Relaxed surfaces of BaTe9Zr8 (P-6m2)

Miller indices refer to the conventional cell with roughly a = 3.8 Å, c = 35.8 Å. A slab's termination, or an adsorbate's site, needn't be the most stable one. Unless it was free, the lattice is the bulk crystal's, which may come from another functional.

A (0001) slab with Te9Zr8 beyond the crystal's formula (BaTe18Zr16, net moment 1.4 μB), relaxed in r2SCAN:
35
Lattice="3.8755 0 0 -1.9378 3.3563 0 0 0 81.7952" pbc="T T F"
Te 0 0 7.864
Zr 0 2.238 9.673
Te 0 0 11.688
Zr 0 2.238 13.576
Te 0 0 15.49
Zr 0 2.238 17.393
Te 0 0 19.303
Zr 0 2.238 21.209
Te 0 0 23.116
Zr 0 2.238 25.023
Te 0 0 26.93
Zr 0 2.238 28.838
Te 0 0 30.745
Zr 0 2.238 32.661
Te 0 0 34.555
Zr 0 2.238 36.484
Te 0 0 38.324
Ba 1.938 1.119 40.898
Te 0 0 43.471
Zr 0 2.238 45.311
Te 0 0 47.24
Zr 0 2.238 49.134
Te 0 0 51.05
Zr 0 2.238 52.957
Te 0 0 54.865
Zr 0 2.238 56.772
Te 0 0 58.679
Zr 0 2.238 60.586
Te 0 0 62.493
Zr 0 2.238 64.402
Te 0 0 66.305
Zr 0 2.238 68.219
Te 0 0 70.108
Zr 0 2.238 72.122
Te 0 0 73.931

A (0001) slab with Te7Zr6 beyond the crystal's formula (BaTe16Zr14, net moment 1.9 μB), relaxed in r2SCAN:
31
Lattice="3.8755 0 0 -1.9378 3.3563 0 0 0 74.2548" pbc="T T F"
Te 0 0 7.904
Zr 0 2.238 9.714
Te 0 0 11.729
Zr 0 2.238 13.617
Te 0 0 15.532
Zr 0 2.238 17.435
Te 0 0 19.345
Zr 0 2.238 21.252
Te 0 0 23.159
Zr 0 2.238 25.067
Te 0 0 26.974
Zr 0 2.238 28.89
Te 0 0 30.784
Zr 0 2.238 32.713
Te 0 0 34.554
Ba 1.938 1.119 37.127
Te 0 0 39.701
Zr 0 2.238 41.541
Te 0 0 43.47
Zr 0 2.238 45.365
Te 0 0 47.281
Zr 0 2.238 49.188
Te 0 0 51.096
Zr 0 2.238 53.003
Te 0 0 54.91
Zr 0 2.238 56.82
Te 0 0 58.723
Zr 0 2.238 60.638
Te 0 0 62.526
Zr 0 2.238 64.541
Te 0 0 66.351

A (0001) slab with Te5Zr4 beyond the crystal's formula (BaTe14Zr12, net moment 1.4 μB), relaxed in r2SCAN:
27
Lattice="3.8755 0 0 -1.9378 3.3563 0 0 0 66.6312" pbc="T T F"
Te 0 0 7.907
Zr 0 2.238 9.718
Te 0 0 11.733
Zr 0 2.238 13.621
Te 0 0 15.536
Zr 0 2.238 17.439
Te 0 0 19.349
Zr 0 2.238 21.256
Te 0 0 23.163
Zr 0 2.238 25.079
Te 0 0 26.974
Zr 0 2.238 28.903
Te 0 0 30.743
Ba 1.938 1.119 33.316
Te 0 0 35.888
Zr 0 2.238 37.728
Te 0 0 39.658
Zr 0 2.238 41.552
Te 0 0 43.468
Zr 0 2.238 45.375
Te 0 0 47.283
Zr 0 2.238 49.192
Te 0 0 51.096
Zr 0 2.238 53.011
Te 0 0 54.898
Zr 0 2.238 56.913
Te 0 0 58.724

A (0001) slab with Te3Zr2 beyond the crystal's formula (BaTe12Zr10, net moment 1.9 μB), relaxed in r2SCAN:
23
Lattice="3.8755 0 0 -1.9378 3.3563 0 0 0 58.9991" pbc="T T F"
Te 0 0 7.906
Zr 0 2.238 9.718
Te 0 0 11.732
Zr 0 2.238 13.62
Te 0 0 15.535
Zr 0 2.238 17.438
Te 0 0 19.348
Zr 0 2.238 21.263
Te 0 0 23.158
Zr 0 2.238 25.087
Te 0 0 26.927
Ba 1.938 1.119 29.5
Te 0 0 32.072
Zr 0 2.238 33.913
Te 0 0 35.841
Zr 0 2.238 37.736
Te 0 0 39.651
Zr 0 2.238 41.561
Te 0 0 43.464
Zr 0 2.238 45.379
Te 0 0 47.267
Zr 0 2.238 49.282
Te 0 0 51.093
